Relaxed structures from a DFT study of the reaction GeH4(g) → GeH3* + H* (dissociative adsorption) at the two atoms of one dimer (bare Si and bare Si) on clean Si(001)-2×1, with one As atom in the nearest like top site that isn't bonded to the site

They can include metastable forms and reference structures, such as a clean host or a free molecule. Learned potentials proposed many of the starting structures, and made any amorphous part.

A slab (AsGeH36Si111, net moment 1 μB), relaxed in r2SCAN+rVV10 with the first 64 atoms held:
149
Lattice="15.3748 0 0 0 15.3748 0 0 0 25" pbc="T T F"
H 1.922 0.789 6
H 5.766 0.789 6
H 9.609 0.789 6
H 13.453 0.789 6
H 1.922 3.055 6
H 5.766 3.055 6
H 9.609 3.055 6
H 13.453 3.055 6
H 1.922 4.633 6
H 5.766 4.633 6
H 9.609 4.633 6
H 13.453 4.633 6
H 1.922 6.899 6
H 5.766 6.899 6
H 9.609 6.899 6
H 13.453 6.899 6
H 1.922 8.476 6
H 5.766 8.476 6
H 9.609 8.476 6
H 13.453 8.476 6
H 1.922 10.742 6
H 5.766 10.742 6
H 9.609 10.742 6
H 13.453 10.742 6
H 1.922 12.32 6
H 5.766 12.32 6
H 9.609 12.32 6
H 13.453 12.32 6
H 1.922 14.586 6
H 5.766 14.586 6
H 9.609 14.586 6
H 13.453 14.586 6
Si 1.922 1.922 6.968
Si 5.766 1.922 6.968
Si 9.609 1.922 6.968
Si 13.453 1.922 6.968
Si 1.922 5.766 6.968
Si 5.766 5.766 6.968
Si 9.609 5.766 6.968
Si 13.453 5.766 6.968
Si 1.922 9.609 6.968
Si 5.766 9.609 6.968
Si 9.609 9.609 6.968
Si 13.453 9.609 6.968
Si 1.922 13.453 6.968
Si 5.766 13.453 6.968
Si 9.609 13.453 6.968
Si 13.453 13.453 6.968
Si 0 1.922 8.327
Si 3.844 1.922 8.327
Si 7.687 1.922 8.327
Si 11.531 1.922 8.327
Si 0 5.766 8.327
Si 3.844 5.766 8.327
Si 7.687 5.766 8.327
Si 11.531 5.766 8.327
Si 0 9.609 8.327
Si 3.844 9.609 8.327
Si 7.687 9.609 8.327
Si 11.531 9.609 8.327
Si 0 13.453 8.327
Si 3.844 13.453 8.327
Si 7.687 13.453 8.327
Si 11.531 13.453 8.327
Si 3.869 0.002 9.688
Si 7.633 0.002 9.687
Si 11.553 -0.002 9.683
Si 3.896 3.843 9.679
Si 7.648 3.844 9.669
Si 11.587 3.843 9.672
Si 15.363 3.844 9.681
Si 3.869 7.686 9.687
Si 7.633 7.686 9.688
Si 11.552 7.689 9.682
Si 15.324 7.689 9.68
Si 3.901 11.531 9.685
Si 7.671 11.531 9.691
Si 11.583 11.531 9.692
Si 15.355 11.531 9.691
Si 15.325 15.373 9.68
Si 1.948 3.843 10.95
Si 9.619 3.843 10.905
Si 1.901 7.69 10.945
Si 9.593 7.699 10.949
Si 1.901 15.371 10.946
Si 9.593 15.364 10.95
Si 1.948 11.531 10.952
Si 9.633 11.531 10.967
Si 5.778 3.843 11.135
Si 13.475 3.843 11.124
Si 13.433 7.702 11.13
Si 5.789 11.531 11.142
Si 13.473 11.53 11.15
Si 13.434 15.36 11.13
Si 5.748 0.003 11.151
Si 5.747 7.684 11.151
Si 9.575 1.935 12.227
Si 9.572 5.753 12.223
Si 1.928 1.918 12.269
Si 1.928 5.769 12.267
Si 1.916 9.607 12.275
Si 9.599 9.609 12.297
Si 1.919 13.454 12.276
Si 9.6 13.454 12.298
Si 13.493 1.919 12.515
Si 13.491 5.768 12.515
Si 5.769 1.934 12.556
Si 5.768 5.752 12.555
Si 5.757 9.611 12.553
Si 13.45 9.607 12.561
Si 5.759 13.451 12.553
Si 13.451 13.454 12.56
Si 11.437 1.881 13.712
Si 11.432 5.803 13.709
Si 0.118 1.805 13.806
Si 7.827 1.885 13.771
Si 3.738 2.022 13.804
Si 3.738 5.665 13.803
Si 7.825 5.801 13.768
Si 0.119 5.881 13.802
Si 0.104 9.502 13.807
Si 7.775 9.503 13.813
Si 3.731 9.716 13.805
Si 11.421 9.716 13.818
Si 3.734 13.347 13.806
Si 11.424 13.345 13.819
Si 0.105 13.559 13.807
Si 7.776 13.562 13.814
Si 0.986 3.843 14.517
Si 2.857 7.691 14.542
Si 0.981 11.531 14.538
Si 2.858 15.371 14.543
Si 10.562 3.842 14.629
Si 10.474 7.734 14.574
Si 8.64 11.532 14.569
Si 10.475 15.326 14.572
Si 8.251 0.048 15.235
Si 3.2 3.844 15.246
As 8.235 3.844 15.168
Si 8.248 7.638 15.23
Si 10.873 11.531 15.247
Si 0.628 7.689 15.271
Si 3.204 11.532 15.26
Si 0.63 15.37 15.273
H 13.579 4.12 16.087
H 11.134 3.809 16.351
Ge 12.489 4.134 17.144
H 12.25 5.499 17.756
H 12.599 3.002 18.147

A slab (AsGeH36Si111, net moment 1 μB), relaxed in r2SCAN+rVV10 with the first 64 atoms held:
149
Lattice="15.3748 0 0 0 15.3748 0 0 0 25" pbc="T T F"
H 1.922 0.789 6
H 5.766 0.789 6
H 9.609 0.789 6
H 13.453 0.789 6
H 1.922 3.055 6
H 5.766 3.055 6
H 9.609 3.055 6
H 13.453 3.055 6
H 1.922 4.633 6
H 5.766 4.633 6
H 9.609 4.633 6
H 13.453 4.633 6
H 1.922 6.899 6
H 5.766 6.899 6
H 9.609 6.899 6
H 13.453 6.899 6
H 1.922 8.476 6
H 5.766 8.476 6
H 9.609 8.476 6
H 13.453 8.476 6
H 1.922 10.742 6
H 5.766 10.742 6
H 9.609 10.742 6
H 13.453 10.742 6
H 1.922 12.32 6
H 5.766 12.32 6
H 9.609 12.32 6
H 13.453 12.32 6
H 1.922 14.586 6
H 5.766 14.586 6
H 9.609 14.586 6
H 13.453 14.586 6
Si 1.922 1.922 6.968
Si 5.766 1.922 6.968
Si 9.609 1.922 6.968
Si 13.453 1.922 6.968
Si 1.922 5.766 6.968
Si 5.766 5.766 6.968
Si 9.609 5.766 6.968
Si 13.453 5.766 6.968
Si 1.922 9.609 6.968
Si 5.766 9.609 6.968
Si 9.609 9.609 6.968
Si 13.453 9.609 6.968
Si 1.922 13.453 6.968
Si 5.766 13.453 6.968
Si 9.609 13.453 6.968
Si 13.453 13.453 6.968
Si 0 1.922 8.327
Si 3.844 1.922 8.327
Si 7.687 1.922 8.327
Si 11.531 1.922 8.327
Si 0 5.766 8.327
Si 3.844 5.766 8.327
Si 7.687 5.766 8.327
Si 11.531 5.766 8.327
Si 0 9.609 8.327
Si 3.844 9.609 8.327
Si 7.687 9.609 8.327
Si 11.531 9.609 8.327
Si 0 13.453 8.327
Si 3.844 13.453 8.327
Si 7.687 13.453 8.327
Si 11.531 13.453 8.327
Si 3.869 0.001 9.692
Si 7.63 0.001 9.686
Si 15.316 -0.001 9.68
Si 3.9 3.843 9.677
Si 7.662 3.842 9.677
Si 11.589 3.845 9.679
Si 15.351 3.845 9.688
Si 3.866 7.686 9.688
Si 7.642 7.685 9.683
Si 11.561 7.688 9.68
Si 15.314 7.688 9.681
Si 3.9 11.533 9.679
Si 7.67 11.534 9.684
Si 11.585 11.531 9.689
Si 15.345 11.53 9.69
Si 11.547 15.373 9.686
Si 1.895 0 10.942
Si 1.948 3.842 10.939
Si 9.629 3.843 10.926
Si 1.894 7.687 10.94
Si 9.601 7.686 10.941
Si 1.946 11.532 10.937
Si 9.583 0 10.952
Si 9.628 11.533 10.954
Si 5.783 3.835 11.13
Si 13.469 3.854 11.146
Si 5.754 7.68 11.137
Si 13.435 7.692 11.144
Si 5.789 11.541 11.131
Si 13.43 15.368 11.135
Si 5.749 0.008 11.155
Si 13.467 11.52 11.158
Si 9.588 1.934 12.248
Si 9.65 5.756 12.243
Si 1.928 1.923 12.27
Si 1.922 5.764 12.265
Si 1.917 9.611 12.264
Si 9.667 9.604 12.262
Si 1.922 13.451 12.268
Si 9.606 13.456 12.287
Si 13.47 1.919 12.531
Si 5.767 5.753 12.54
Si 5.75 9.612 12.525
Si 5.784 1.935 12.569
Si 13.437 5.773 12.559
Si 13.425 9.599 12.576
Si 5.769 13.453 12.556
Si 13.451 13.453 12.554
Si 7.835 5.684 13.727
Si 7.794 9.6 13.742
Si 0.111 1.813 13.805
Si 7.841 1.907 13.787
Si 3.745 2.034 13.807
Si 11.428 1.953 13.751
Si 3.74 5.654 13.795
Si 0.102 5.875 13.8
Si 11.398 5.862 13.803
Si 0.099 9.501 13.799
Si 11.392 9.577 13.84
Si 3.733 9.724 13.793
Si 3.738 13.346 13.804
Si 11.428 13.345 13.82
Si 0.107 13.557 13.805
Si 7.788 13.581 13.827
Si 2.857 0.003 14.537
Si 0.987 3.847 14.538
Si 2.853 7.688 14.514
Si 0.991 11.526 14.537
Si 8.74 11.577 14.549
Si 10.499 15.351 14.546
Si 8.732 7.654 14.676
Si 10.722 3.879 14.884
Si 8.283 0.059 15.229
As 8.303 3.834 15.195
Si 10.946 11.486 15.208
Si 3.213 3.848 15.264
Si 0.639 7.688 15.254
Si 11.008 7.699 15.271
Si 3.219 11.53 15.265
Si 0.633 15.372 15.263
H 5.536 7.873 15.972
H 7.981 7.672 16.374
Ge 6.545 7.438 17.023
H 6.473 5.958 17.336
H 6.542 8.332 18.25

A slab (AsGeH36Si111, net moment 1 μB), relaxed in r2SCAN+rVV10 with the first 64 atoms held:
149
Lattice="15.3748 0 0 0 15.3748 0 0 0 25" pbc="T T F"
H 1.922 0.789 6
H 5.766 0.789 6
H 9.609 0.789 6
H 13.453 0.789 6
H 1.922 3.055 6
H 5.766 3.055 6
H 9.609 3.055 6
H 13.453 3.055 6
H 1.922 4.633 6
H 5.766 4.633 6
H 9.609 4.633 6
H 13.453 4.633 6
H 1.922 6.899 6
H 5.766 6.899 6
H 9.609 6.899 6
H 13.453 6.899 6
H 1.922 8.476 6
H 5.766 8.476 6
H 9.609 8.476 6
H 13.453 8.476 6
H 1.922 10.742 6
H 5.766 10.742 6
H 9.609 10.742 6
H 13.453 10.742 6
H 1.922 12.32 6
H 5.766 12.32 6
H 9.609 12.32 6
H 13.453 12.32 6
H 1.922 14.586 6
H 5.766 14.586 6
H 9.609 14.586 6
H 13.453 14.586 6
Si 1.922 1.922 6.968
Si 5.766 1.922 6.968
Si 9.609 1.922 6.968
Si 13.453 1.922 6.968
Si 1.922 5.766 6.968
Si 5.766 5.766 6.968
Si 9.609 5.766 6.968
Si 13.453 5.766 6.968
Si 1.922 9.609 6.968
Si 5.766 9.609 6.968
Si 9.609 9.609 6.968
Si 13.453 9.609 6.968
Si 1.922 13.453 6.968
Si 5.766 13.453 6.968
Si 9.609 13.453 6.968
Si 13.453 13.453 6.968
Si 0 1.922 8.327
Si 3.844 1.922 8.327
Si 7.687 1.922 8.327
Si 11.531 1.922 8.327
Si 0 5.766 8.327
Si 3.844 5.766 8.327
Si 7.687 5.766 8.327
Si 11.531 5.766 8.327
Si 0 9.609 8.327
Si 3.844 9.609 8.327
Si 7.687 9.609 8.327
Si 11.531 9.609 8.327
Si 0 13.453 8.327
Si 3.844 13.453 8.327
Si 7.687 13.453 8.327
Si 11.531 13.453 8.327
Si 3.868 0.001 9.691
Si 7.63 0.001 9.686
Si 15.316 -0.001 9.68
Si 3.9 3.842 9.676
Si 7.662 3.842 9.677
Si 11.591 3.844 9.678
Si 15.35 3.845 9.688
Si 3.865 7.686 9.688
Si 7.642 7.686 9.683
Si 11.562 7.688 9.68
Si 15.314 7.688 9.681
Si 3.901 11.533 9.678
Si 7.67 11.534 9.683
Si 11.585 11.531 9.689
Si 15.346 11.53 9.691
Si 11.546 15.373 9.687
Si 1.894 0 10.942
Si 1.948 3.842 10.938
Si 9.63 3.84 10.924
Si 1.893 7.688 10.942
Si 9.601 7.684 10.939
Si 1.947 11.531 10.938
Si 9.582 0.001 10.954
Si 9.628 11.533 10.955
Si 5.783 3.835 11.129
Si 13.469 3.855 11.148
Si 5.754 7.681 11.136
Si 13.435 7.691 11.145
Si 5.789 11.542 11.13
Si 13.429 15.369 11.135
Si 5.749 0.008 11.154
Si 13.467 11.52 11.159
Si 9.653 5.753 12.238
Si 1.927 1.923 12.269
Si 9.587 1.935 12.252
Si 1.92 5.763 12.266
Si 1.919 9.612 12.268
Si 9.667 9.602 12.26
Si 1.922 13.451 12.267
Si 9.605 13.455 12.288
Si 13.468 1.92 12.533
Si 5.766 5.752 12.537
Si 5.75 9.614 12.524
Si 5.783 1.936 12.568
Si 13.435 5.774 12.562
Si 13.425 9.599 12.578
Si 5.768 13.454 12.555
Si 13.451 13.454 12.555
Si 7.837 5.682 13.716
Si 7.793 9.6 13.74
Si 0.111 1.814 13.804
Si 7.838 1.914 13.788
Si 3.744 2.035 13.805
Si 11.426 1.958 13.755
Si 3.74 5.651 13.795
Si 0.101 5.873 13.801
Si 11.395 5.859 13.805
Si 0.1 9.502 13.803
Si 11.391 9.576 13.839
Si 3.739 9.724 13.8
Si 3.738 13.347 13.802
Si 11.428 13.349 13.819
Si 0.108 13.556 13.804
Si 7.785 13.58 13.828
Si 2.858 0.004 14.536
Si 0.987 3.847 14.539
Si 2.866 7.687 14.523
Si 0.992 11.526 14.541
Si 10.5 15.354 14.548
Si 8.738 11.577 14.551
Si 8.723 7.649 14.668
Si 10.719 3.881 14.896
Si 8.283 0.061 15.223
As 8.296 3.843 15.195
Si 10.945 11.487 15.199
Si 3.215 3.847 15.265
Si 0.648 7.687 15.251
Si 10.997 7.699 15.267
Si 3.222 11.534 15.268
Si 0.634 15.372 15.26
H 5.682 6.522 16.286
H 7.921 7.599 16.361
H 5.908 9.001 16.72
Ge 6.462 7.614 16.997
H 6.675 7.334 18.473
